Relaxed crystal structures

CsKCd3O4 (Cm), relaxed in r2SCAN:
{"group": "Cm", "cell": {"a": 12.993, "b": 3.804, "c": 9.256, "beta": 131.74}, "sites": [["Cs", "2a", 0, 0, 0], ["K", "2a", 0.3719, 0, 0.5413], ["Cd", "2a", 0.1916, 0, 0.8261], ["Cd", "2a", 0.6167, 0, 0.4277], ["Cd", "2a", 0.8073, 0, 0.1839], ["O", "2a", 0.1894, 0, 0.5921], ["O", "2a", 0.3903, 0, 0.1682], ["O", "2a", 0.6281, 0, 0.8614], ["O", "2a", 0.7151, 0, 0.3058]]}

KTeO3 (Fm-3m), relaxed in r2SCAN:
{"group": "Fm-3m", "cell": {"a": 8.157}, "sites": [["K", "8c", 0.25, 0.25, 0.25], ["Te", "4a", 0, 0, 0], ["Te", "4b", 0.5, 0.5, 0.5], ["O", "24e", 0.2394, 0, 0]]}

KBiO2 (Cm), relaxed in r2SCAN:
{"group": "Cm", "cell": {"a": 6.452, "b": 3.567, "c": 6.555, "beta": 108.5}, "sites": [["K", "2a", 0.5, 0, 0.5], ["Bi", "2a", 0.0533, 0, 0.0001], ["O", "2a", 0.7268, 0, 0.205], ["O", "2a", 0.2591, 0, 0.7941]]}

KBi2ScO6 (R3), relaxed in r2SCAN:
{"group": "R3", "cell": {"a": 5.826, "c": 14.552}, "sites": [["K", "3a", 0, 0, 0.268], ["Bi", "3a", 0, 0, 0.8017], ["Sc", "3a", 0, 0, 0.0217], ["Bi", "3a", 0, 0, 0.5085], ["O", "9b", 0.2453, 0.3354, 0.0925], ["O", "9b", -0.1985, -0.308, -0.0863]]}

KBi2InO6 (R3), relaxed in r2SCAN:
{"group": "R3", "cell": {"a": 5.869, "c": 14.717}, "sites": [["K", "3a", 0, 0, 0.268], ["Bi", "3a", 0, 0, 0.7992], ["In", "3a", 0, 0, 0.0185], ["Bi", "3a", 0, 0, 0.5079], ["O", "9b", 0.2644, 0.3424, 0.0923], ["O", "9b", -0.2057, -0.3068, -0.0886]]}

KBi3O6 (R3), relaxed in r2SCAN:
{"group": "R3", "cell": {"a": 5.969, "c": 16.329}, "sites": [["K", "3a", 0, 0, 0.268], ["Bi", "3a", 0, 0, 0.8048], ["Bi", "3a", 0, 0, 0.0185], ["Bi", "3a", 0, 0, 0.4947], ["O", "9b", 0.2612, 0.3475, 0.0847], ["O", "9b", -0.2145, -0.3202, -0.1068]]}

KLaBi2O6 (R3), relaxed in r2SCAN:
{"group": "R3", "cell": {"a": 6.017, "c": 15.384}, "sites": [["K", "3a", 0, 0, 0.268], ["La", "3a", 0, 0, 0.7871], ["Bi", "3a", 0, 0, 0.0121], ["Bi", "3a", 0, 0, 0.5062], ["O", "9b", 0.2859, 0.3567, 0.0891], ["O", "9b", -0.2209, -0.3247, -0.0917]]}

KBi2SbO6 (R3), relaxed in r2SCAN:
{"group": "R3", "cell": {"a": 5.825, "c": 16.422}, "sites": [["K", "3a", 0, 0, 0.268], ["Bi", "3a", 0, 0, 0.8077], ["Bi", "3a", 0, 0, 0.0221], ["Sb", "3a", 0, 0, 0.4946], ["O", "9b", 0.2472, 0.3548, 0.0891], ["O", "9b", -0.2119, -0.3357, -0.1083]]}

KBi2VO6 (R3), relaxed in r2SCAN:
{"group": "R3", "cell": {"a": 5.654, "c": 16.6}, "sites": [["K", "3a", 0, 0, 0.268], ["Bi", "3a", 0, 0, 0.7905], ["Bi", "3a", 0, 0, 0.0181], ["V", "3a", 0, 0, 0.4966], ["O", "9b", 0.2758, 0.3587, 0.0801], ["O", "9b", -0.2378, -0.357, -0.1219]]}

KBi2VO6 (P1), no spin, relaxed in r2SCAN:
{"group": "P1", "cell": {"a": 6.482, "b": 6.5, "c": 6.155, "alpha": 57.11, "beta": 54.82, "gamma": 49.49}, "sites": [["K", "1a", 0.268, 0.268, 0.268], ["Bi", "1a", 0.8214, 0.7903, 0.7693], ["Bi", "1a", 0.0348, 0.0049, 0.0077], ["V", "1a", 0.5323, 0.5038, 0.4694], ["O", "1a", 0.34, 0.1311, 0.7664], ["O", "1a", 0.6774, 0.3584, 0.2009], ["O", "1a", 0.1636, 0.7404, 0.3622], ["O", "1a", 0.6714, 0.7214, 0.2815], ["O", "1a", 0.2445, 0.6447, 0.7697], ["O", "1a", 0.7737, 0.2007, 0.6504]]}

KBi3O6 (R3), relaxed in r2SCANh:
{"group": "R3", "cell": {"a": 5.945, "c": 16.476}, "sites": [["K", "3a", 0, 0, 0.268], ["Bi", "3a", 0, 0, 0.8062], ["Bi", "3a", 0, 0, 0.0198], ["Bi", "3a", 0, 0, 0.4934], ["O", "9b", 0.2553, 0.3465, 0.0848], ["O", "9b", -0.2136, -0.3222, -0.1089]]}
